Relaxed structures from a DFT study of F on O's site in amorphous Ga-Zn oxide (Ga:Zn = 1:1)

They can include metastable forms and reference structures, such as a clean host or a free molecule. Learned potentials proposed many of the starting structures, and made any amorphous part.

A periodic cell (FGa36O89Zn36, charge +1), relaxed in r2SCAN:
162
Lattice="12.65 0 0 0 12.65 0 0 0 12.65" pbc="T T T"
O 5.389 3.494 0.104
O 7.921 7.18 0.081
O 7.2 10.032 0.168
O 10.218 9.233 0.337
Zn 10.672 0.161 0.392
O 5.674 0.534 0.458
Ga 6.573 8.333 0.597
Ga 3.976 12.431 0.633
O 11.212 6.592 0.692
Ga 9.273 3.16 0.79
Ga 3.928 4.286 0.914
O 4.272 10.61 0.867
Zn 7.103 11.902 0.933
O 10.698 1.979 1.034
Ga 6.195 2.196 1.122
O 2.599 2.988 1.1
Zn 9.572 7.515 1.065
Zn 11.764 9.847 1.227
O 1.038 10.635 1.227
O 1.14 5.838 1.313
O 7.917 2.261 1.751
O 9.676 4.604 1.854
O 11.326 11.771 1.946
Ga 12.032 5.587 1.997
Zn 2.792 9.959 1.966
O 4 5.678 2.084
O 3.372 0.293 2.313
O 0.603 1.16 2.297
O 6.184 8.328 2.404
Ga 0.46 11.97 2.408
Ga 2.368 1.81 2.492
Ga 11.706 2.239 2.5
Ga 2.346 6.422 2.527
O 5.285 2.466 2.74
O 2.345 8.243 2.748
O 12.367 3.921 2.804
O 6.492 11.908 2.862
Zn 5.503 6.593 2.977
O 9.127 7.255 2.979
Ga 8.631 5.391 3.12
O 11.645 9.22 3.092
Zn 5.439 10.126 3.078
O 6.774 5.129 3.186
Zn 5.108 0.554 3.296
Zn 10.4 11.063 3.471
O 8.816 10.093 3.59
Zn 8.52 1.91 3.668
O 11.851 6.468 3.666
Zn 0.774 9.187 3.824
Ga 10.663 7.876 3.902
Zn 7.726 8.533 3.935
O 3.684 10.286 3.944
Ga 6.059 3.605 4.01
O 0.994 11.206 3.995
O 9.09 0.131 4.108
O 10.661 2.206 4.067
O 2.281 2.457 4.182
O 2.014 5.637 4.182
Zn 1.071 3.904 4.266
Ga 7.729 11.443 4.31
Zn 3.353 8.463 4.585
Zn 10.972 4.108 4.75
O 9.282 4.868 4.73
O 6.484 9.939 4.715
O 4.648 6.983 4.772
O 7.325 2.731 4.984
O 4.389 0.698 5.105
O 4.623 3.814 5.182
Zn 0.487 6.471 5.233
O 11.153 11.598 5.224
Ga 10.591 0.783 5.337
O 1.542 8.275 5.346
Zn 3.546 5.429 5.363
O 7.551 7.335 5.427
Zn 3.423 11.535 5.432
Ga 3.594 2.321 5.473
Ga 0.35 11.802 5.64
O 12.568 4.443 5.714
O 10.614 8.401 5.678
O 12.488 1.02 5.95
Ga 5.946 6.952 6.15
O 7.322 12.05 6.094
Zn 8.424 5.778 6.173
Zn 5.69 0.323 6.506
Zn 6.24 10.05 6.55
O 1.973 12.278 6.52
Zn 10.771 10.174 6.583
O 9.619 1.244 6.839
Zn 7.178 3.237 6.914
O 6.58 5.321 6.99
O 4.694 11.232 7.011
O 2.621 2.502 7.081
Zn 0.951 8.585 7.149
O 0.145 10.451 7.098
Ga 1.217 1.245 7.174
O 3.15 5.612 7.221
O 12.549 6.856 7.172
Ga 10.779 7.398 7.25
O 9.823 5.897 7.426
O 5.193 8.115 7.353
Ga 8.562 12.464 7.399
O 5.977 1.868 7.571
Zn 12.597 4.868 7.577
O 9.503 10.958 7.731
Ga 2.987 4.063 8.233
Zn 3.497 7.27 8.182
O 7.031 9.864 8.249
Zn 10.052 2.248 8.462
O 10.378 8.659 8.514
O 2.128 8.53 8.634
Ga 1.047 11.275 8.555
O 8.459 3.47 8.659
O 0.524 0.47 8.764
O 11.356 3.777 8.832
Zn 5.946 5.375 8.819
Ga 8.741 9.567 8.848
Ga 4.41 11.102 8.823
O 1.296 4.236 8.864
O 7.881 0.262 9.066
Zn 9.794 4.98 9.078
Ga 6.01 8.508 9.12
Ga 6.284 1.146 9.232
O 4.519 4.131 9.219
O 2.695 11.593 9.255
O 4.935 6.924 9.611
O 5.05 12.583 9.744
O 10.454 0.997 9.846
O 7.695 8.076 9.85
O 4.825 9.7 9.937
O 0.388 10.308 10.015
Ga 0.049 3.749 10.129
Zn 11.261 9.486 10.116
Zn 3.247 0.516 10.244
Ga 1.366 8.58 10.328
Ga 12.153 0.763 10.355
Ga 7.805 3.53 10.446
O 7.089 5.246 10.43
O 9.462 10.376 10.441
O 6.319 2.442 10.531
Zn 9.122 12.451 10.477
O 9.872 6.158 10.633
O 3.211 2.336 10.724
Ga 4.685 3.376 10.917
O 12.296 7.998 10.873
Ga 8.124 6.682 10.955
O 0.316 2.243 11.1
O 2.371 7.226 11.123
Ga 4.137 6.747 11.26
O 12.62 5.088 11.351
Ga 11.456 6.501 11.515
F 2.346 9.753 11.615
O 9.045 3.251 11.677
Zn 4.395 9.728 11.789
O 12.07 12.254 11.77
O 3.593 5.035 11.855
Zn 1.102 11.328 11.932
O 2.551 0.084 12.148
Zn 1.924 2.075 12.141
Zn 1.613 5.75 12.085
Ga 8.937 10.252 12.226
O 5.015 7.934 12.354
O 8.871 12.128 12.495

A periodic cell (FGa36O89Zn36, charge +1), relaxed in HSE06:
162
Lattice="12.65 0 0 0 12.65 0 0 0 12.65" pbc="T T T"
O 5.376 3.485 0.099
O 7.92 7.187 0.073
O 7.208 10.029 0.175
O 10.217 9.229 0.339
Zn 10.675 0.162 0.395
O 5.674 0.534 0.466
Ga 6.578 8.335 0.599
Ga 3.979 12.432 0.636
O 11.205 6.56 0.683
Ga 9.262 3.155 0.797
Ga 3.925 4.286 0.906
O 4.264 10.617 0.858
Zn 7.105 11.901 0.931
O 10.69 1.98 1.044
Ga 6.192 2.198 1.118
O 2.597 2.991 1.097
Zn 9.574 7.503 1.061
Zn 11.752 9.849 1.245
O 1.038 10.644 1.239
O 1.147 5.848 1.315
O 7.91 2.244 1.746
O 9.638 4.597 1.857
Ga 12.048 5.6 1.998
Zn 2.794 9.961 1.965
O 11.325 11.77 1.952
O 3.998 5.677 2.075
O 3.373 0.307 2.306
O 0.598 1.161 2.302
O 6.186 8.325 2.401
Ga 0.454 11.973 2.416
Ga 2.36 1.813 2.485
Ga 11.704 2.243 2.499
Ga 2.353 6.425 2.528
O 5.293 2.471 2.735
O 2.346 8.242 2.746
O 12.354 3.927 2.794
O 6.494 11.911 2.868
Zn 5.5 6.59 2.979
O 9.136 7.255 2.981
Ga 8.624 5.396 3.128
O 11.644 9.221 3.101
Zn 5.449 10.126 3.091
O 6.771 5.13 3.195
Zn 5.106 0.561 3.29
Zn 10.399 11.074 3.486
O 8.818 10.1 3.599
Zn 8.517 1.901 3.666
O 11.859 6.482 3.657
Zn 0.776 9.195 3.825
Ga 10.665 7.879 3.904
Zn 7.729 8.539 3.934
O 3.689 10.282 3.945
Ga 6.058 3.605 4.007
O 0.984 11.212 4
O 9.093 0.131 4.121
O 10.673 2.197 4.071
O 2.28 2.468 4.169
O 2.02 5.639 4.177
Zn 1.065 3.915 4.254
Ga 7.731 11.444 4.313
Zn 3.345 8.459 4.582
Zn 10.964 4.099 4.742
O 9.285 4.882 4.732
O 6.494 9.944 4.72
O 4.647 6.981 4.778
O 7.326 2.74 4.976
O 4.392 0.705 5.103
O 4.619 3.803 5.173
Zn 0.486 6.473 5.229
O 11.159 11.605 5.235
Ga 10.597 0.784 5.347
O 1.537 8.275 5.346
Zn 3.55 5.424 5.362
O 7.537 7.335 5.42
Zn 3.431 11.541 5.433
Ga 3.583 2.319 5.462
Ga 0.352 11.807 5.647
O 12.562 4.45 5.702
O 10.611 8.4 5.677
O 12.491 1.018 5.965
O 7.326 12.053 6.096
Zn 8.424 5.794 6.17
Ga 5.944 6.95 6.152
Zn 5.692 0.325 6.503
O 1.976 12.285 6.506
Zn 6.248 10.063 6.555
Zn 10.775 10.179 6.589
O 9.626 1.233 6.846
Zn 7.152 3.241 6.908
O 6.577 5.322 6.993
O 4.699 11.234 7.013
O 2.622 2.495 7.074
Zn 0.948 8.581 7.149
O 0.156 10.458 7.102
Ga 1.224 1.234 7.179
O 3.159 5.603 7.221
O 12.538 6.856 7.166
Ga 10.776 7.402 7.246
O 9.807 5.918 7.435
O 5.198 8.101 7.362
Ga 8.565 12.46 7.4
O 5.984 1.859 7.578
Zn 12.593 4.866 7.566
O 9.498 10.954 7.733
Ga 2.988 4.058 8.226
Zn 3.503 7.263 8.189
O 7.042 9.845 8.244
Zn 10.046 2.245 8.471
O 10.378 8.663 8.505
O 2.114 8.503 8.639
Ga 1.038 11.271 8.57
O 8.461 3.467 8.673
O 0.528 0.465 8.768
O 11.357 3.784 8.828
O 1.296 4.223 8.845
Zn 5.939 5.377 8.827
Ga 8.743 9.562 8.85
Ga 4.408 11.104 8.82
O 7.882 0.255 9.065
Zn 9.791 4.979 9.071
Ga 6.013 8.509 9.119
Ga 6.292 1.143 9.235
O 4.511 4.131 9.22
O 2.694 11.593 9.237
O 4.934 6.928 9.622
O 5.051 12.583 9.731
O 10.459 0.991 9.849
O 7.693 8.07 9.85
O 4.837 9.708 9.929
O 0.384 10.295 10.015
Ga 0.053 3.756 10.115
Zn 11.261 9.468 10.112
Zn 3.258 0.508 10.248
Ga 1.36 8.574 10.331
Ga 12.156 0.771 10.355
Ga 7.802 3.53 10.45
O 7.096 5.246 10.427
O 9.46 10.361 10.444
O 6.316 2.445 10.524
Zn 9.129 12.437 10.469
O 9.868 6.154 10.633
O 3.216 2.333 10.719
Ga 4.683 3.37 10.911
O 12.296 7.985 10.875
Ga 8.124 6.681 10.953
O 0.319 2.253 11.084
O 2.379 7.244 11.143
O 12.634 5.096 11.329
Ga 4.139 6.752 11.268
Ga 11.453 6.488 11.509
F 2.344 9.764 11.606
O 9.023 3.247 11.69
Zn 4.391 9.719 11.783
O 12.084 12.27 11.771
O 3.597 5.044 11.857
Zn 1.109 11.339 11.953
O 2.563 0.09 12.147
Zn 1.928 2.079 12.13
Zn 1.614 5.762 12.085
Ga 8.94 10.247 12.228
O 5.024 7.937 12.353
O 8.881 12.117 12.491

A periodic cell (FGa36O89Zn36, charge -1), relaxed in r2SCAN:
162
Lattice="12.65 0 0 0 12.65 0 0 0 12.65" pbc="T T T"
O 5.354 3.481 0.099
O 7.811 7.14 0.101
O 7.1 10.033 0.112
Zn 10.631 0.176 0.347
O 10.062 9.198 0.31
O 1.527 0.042 0.378
Ga 3.902 12.338 0.538
O 5.722 0.553 0.562
Ga 6.483 8.336 0.598
O 11.166 6.652 0.703
Ga 9.293 3.208 0.829
Ga 3.863 4.218 0.924
Zn 7.094 11.919 0.933
O 10.698 1.994 1.048
Ga 6.208 2.215 1.145
O 2.493 2.988 1.13
Zn 9.468 7.485 1.066
O 0.846 10.252 1.051
O 4.286 10.488 1.07
Zn 11.637 9.723 1.196
O 1.048 5.849 1.342
Zn 2.63 9.562 1.361
O 7.925 2.38 1.807
O 11.389 11.754 1.793
O 9.714 4.671 1.887
Ga 11.924 5.601 2.026
Ga 0.612 12.018 1.983
O 3.962 5.617 2.104
O 3.442 0.331 2.266
O 6.151 8.298 2.405
Ga 2.33 1.761 2.505
Ga 11.689 2.245 2.545
Ga 2.306 6.36 2.539
O 0.539 1.192 2.599
O 5.28 2.527 2.744
O 2.394 8.19 2.685
O 12.303 3.954 2.86
O 6.546 11.925 2.865
Zn 5.452 6.579 2.972
O 9.085 7.279 2.999
Zn 5.282 10.182 3.018
O 11.637 9.223 3.1
Zn 5.128 0.565 3.222
O 6.769 5.151 3.199
Ga 8.617 5.421 3.157
Zn 10.493 11.107 3.376
O 8.93 10.064 3.643
Zn 8.525 1.917 3.695
O 11.735 6.469 3.702
Zn 0.858 9.306 3.677
O 1.011 11.278 3.722
Ga 10.615 7.953 3.929
Zn 7.673 8.551 3.884
Ga 6.062 3.622 4.014
O 9.143 0.126 4.058
O 10.592 2.268 4.081
O 2.36 2.518 4.171
O 1.974 5.617 4.205
O 3.72 10.24 4.17
Zn 1.046 3.858 4.292
Ga 7.782 11.421 4.255
Zn 3.326 8.448 4.583
O 6.494 9.964 4.624
Zn 10.958 4.176 4.732
O 9.241 4.892 4.774
O 4.606 6.941 4.782
O 7.32 2.739 4.997
O 4.462 0.729 5.083
O 4.665 3.831 5.243
Zn 0.435 6.499 5.196
O 11.243 11.632 5.152
Ga 10.641 0.803 5.291
O 1.463 8.278 5.251
Zn 3.507 5.396 5.373
O 7.489 7.356 5.421
Ga 0.456 11.895 5.39
Ga 3.633 2.323 5.472
Zn 3.507 11.563 5.473
O 12.552 4.455 5.729
O 10.606 8.44 5.718
O 12.539 1.09 5.835
O 7.392 12.036 6.056
Zn 8.408 5.858 6.199
Ga 5.896 6.945 6.158
Zn 5.794 0.37 6.442
O 1.992 12.327 6.416
Zn 6.27 10.077 6.465
Zn 10.887 10.243 6.527
O 9.674 1.234 6.804
Zn 7.121 3.332 6.896
O 0.225 10.48 7.045
O 4.783 11.283 7.005
Ga 1.206 1.241 7.136
O 2.615 2.498 7.068
O 6.549 5.346 7.053
Zn 0.975 8.619 7.079
O 12.557 6.871 7.174
O 3.17 5.567 7.254
Ga 10.799 7.436 7.275
O 5.13 8.09 7.365
Ga 8.632 12.447 7.361
O 5.999 1.906 7.545
O 9.799 5.958 7.45
Zn 12.598 4.895 7.585
O 9.576 10.941 7.697
O 7.086 9.751 8.128
Ga 2.955 4.016 8.243
Zn 3.464 7.247 8.203
Zn 10.017 2.323 8.383
Ga 1.085 11.293 8.53
O 2.09 8.503 8.622
O 10.392 8.635 8.589
O 0.433 0.447 8.669
O 8.436 3.515 8.671
O 11.327 3.837 8.819
Ga 8.764 9.555 8.802
Ga 4.401 11.151 8.781
O 1.272 4.215 8.887
Zn 5.837 5.326 8.877
O 7.915 0.24 9.004
Zn 9.762 5.029 9.096
Ga 5.994 8.502 9.087
Ga 6.337 1.155 9.18
O 4.438 4.024 9.31
O 2.71 11.658 9.27
O 4.879 6.908 9.642
O 5.151 12.565 9.684
O 10.379 1.13 9.807
O 7.648 8.097 9.89
O 4.856 9.736 9.884
O 0.422 10.31 10.012
Ga 12.648 3.743 10.14
Zn 11.246 9.551 10.15
Ga 12.077 0.768 10.259
Ga 1.354 8.571 10.329
O 7.054 5.244 10.431
O 9.413 10.396 10.402
Zn 9.16 12.468 10.446
O 6.342 2.404 10.529
Ga 7.792 3.543 10.467
O 9.826 6.188 10.662
Zn 3.598 0.122 10.831
O 12.265 8.042 10.9
O 3.235 2.038 10.962
Ga 4.636 3.185 10.968
Ga 8.064 6.689 10.97
O 0.265 2.206 11.055
O 2.288 7.195 11.136
Ga 4.065 6.757 11.298
O 12.554 5.096 11.352
Ga 11.421 6.54 11.529
O 11.749 12.131 11.522
F 2.411 9.73 11.615
O 9.023 3.338 11.723
Zn 4.516 9.935 11.765
O 3.504 5.047 11.912
Zn 0.831 11.233 11.868
Zn 1.564 5.692 12.125
Zn 1.781 1.858 12.246
Ga 8.84 10.262 12.172
O 4.919 8.011 12.336
O 8.816 12.13 12.465

A periodic cell (FGa36O89Zn36, charge -1), relaxed in HSE06:
162
Lattice="12.65 0 0 0 12.65 0 0 0 12.65" pbc="T T T"
O 5.342 3.472 0.095
O 7.816 7.151 0.092
O 7.117 10.03 0.122
Zn 10.635 0.179 0.349
O 10.071 9.195 0.312
O 1.503 0.06 0.389
Ga 3.922 12.332 0.54
O 5.733 0.553 0.567
Ga 6.49 8.339 0.599
O 11.162 6.619 0.692
Ga 9.282 3.208 0.835
Ga 3.859 4.222 0.917
Zn 7.103 11.918 0.934
O 10.69 1.999 1.055
Ga 6.207 2.217 1.142
O 2.492 2.996 1.131
Zn 9.475 7.476 1.062
O 0.845 10.262 1.059
O 4.291 10.485 1.081
Zn 11.632 9.737 1.217
O 1.058 5.857 1.347
Zn 2.629 9.568 1.366
O 7.92 2.368 1.803
O 11.386 11.759 1.802
O 9.679 4.669 1.887
Ga 11.946 5.617 2.026
Ga 0.605 12.027 1.983
O 3.962 5.618 2.097
O 3.445 0.341 2.253
O 6.158 8.291 2.402
Ga 2.324 1.761 2.493
Ga 11.685 2.25 2.543
Ga 2.316 6.364 2.541
O 0.534 1.202 2.603
O 5.289 2.528 2.74
O 2.391 8.191 2.684
O 12.288 3.962 2.851
O 6.549 11.933 2.87
Zn 5.452 6.576 2.977
O 9.095 7.282 2.999
Zn 5.287 10.18 3.025
O 11.634 9.228 3.11
Zn 5.125 0.571 3.216
O 6.767 5.151 3.207
Ga 8.611 5.428 3.162
Zn 10.493 11.115 3.395
O 8.927 10.075 3.641
Zn 8.525 1.912 3.692
O 11.746 6.485 3.691
Zn 0.855 9.313 3.682
O 1.005 11.289 3.72
Ga 10.617 7.955 3.93
Zn 7.676 8.559 3.884
Ga 6.061 3.621 4.009
O 9.145 0.128 4.075
O 10.6 2.261 4.083
O 2.357 2.522 4.156
O 1.982 5.619 4.201
O 3.728 10.233 4.181
Zn 1.044 3.868 4.275
Ga 7.781 11.425 4.254
Zn 3.317 8.444 4.582
O 6.502 9.972 4.626
Zn 10.954 4.172 4.714
O 9.248 4.911 4.772
O 4.606 6.938 4.789
O 7.323 2.752 4.988
O 4.461 0.734 5.081
O 4.66 3.818 5.232
Zn 0.437 6.5 5.191
O 11.25 11.641 5.165
Ga 10.643 0.808 5.302
O 1.46 8.281 5.253
Zn 3.514 5.392 5.376
O 7.475 7.356 5.414
Ga 0.456 11.914 5.381
Ga 3.62 2.318 5.458
Zn 3.514 11.564 5.477
O 12.548 4.461 5.713
O 10.604 8.442 5.715
O 12.54 1.092 5.851
O 7.392 12.041 6.059
Zn 8.405 5.87 6.194
Ga 5.895 6.944 6.161
Zn 5.788 0.372 6.442
O 1.988 12.326 6.397
Zn 6.286 10.1 6.468
Zn 10.895 10.248 6.541
O 9.677 1.226 6.811
Zn 7.098 3.334 6.887
O 4.786 11.284 7.006
Ga 1.215 1.224 7.144
O 2.617 2.486 7.062
O 6.544 5.344 7.054
Zn 0.967 8.613 7.082
O 0.229 10.476 7.062
O 12.543 6.868 7.166
O 3.176 5.555 7.257
Ga 10.794 7.439 7.268
O 5.133 8.071 7.377
Ga 8.631 12.446 7.362
O 9.78 5.981 7.459
O 6.012 1.898 7.551
Zn 12.594 4.89 7.571
O 9.569 10.941 7.697
O 7.098 9.726 8.118
Ga 2.956 4.005 8.237
Zn 3.468 7.237 8.213
Zn 10.009 2.322 8.394
Ga 1.074 11.279 8.548
O 2.076 8.476 8.628
O 10.393 8.643 8.575
O 0.444 0.437 8.676
O 8.437 3.513 8.687
O 11.328 3.843 8.814
Ga 8.767 9.553 8.803
Ga 4.399 11.15 8.778
O 1.27 4.199 8.865
Zn 5.828 5.326 8.887
O 7.914 0.231 9.005
Zn 9.758 5.028 9.087
Ga 5.996 8.501 9.085
Ga 6.345 1.151 9.183
O 4.428 4.018 9.315
O 2.707 11.642 9.255
O 4.877 6.91 9.655
O 5.141 12.575 9.659
O 10.384 1.116 9.8
O 7.646 8.09 9.886
O 4.871 9.745 9.876
O 0.419 10.298 10.025
Ga 0.003 3.748 10.124
Zn 11.247 9.527 10.146
Ga 12.079 0.773 10.258
Ga 1.349 8.562 10.332
O 7.059 5.244 10.43
O 9.412 10.381 10.406
Zn 9.167 12.452 10.441
O 6.34 2.405 10.523
Ga 7.787 3.545 10.472
O 9.822 6.183 10.662
Zn 3.599 0.124 10.82
O 12.264 8.021 10.893
O 3.233 2.037 10.971
O 0.266 2.214 11.036
Ga 4.635 3.172 10.964
Ga 8.064 6.689 10.967
O 2.295 7.21 11.157
O 12.568 5.099 11.333
Ga 4.067 6.765 11.307
Ga 11.419 6.524 11.521
O 11.757 12.143 11.521
F 2.411 9.733 11.618
O 9.002 3.331 11.735
Zn 4.51 9.932 11.761
O 3.507 5.062 11.918
Zn 0.831 11.238 11.882
Zn 1.566 5.701 12.125
Zn 1.774 1.863 12.246
Ga 8.849 10.256 12.176
O 4.932 8.017 12.333
O 8.827 12.12 12.462
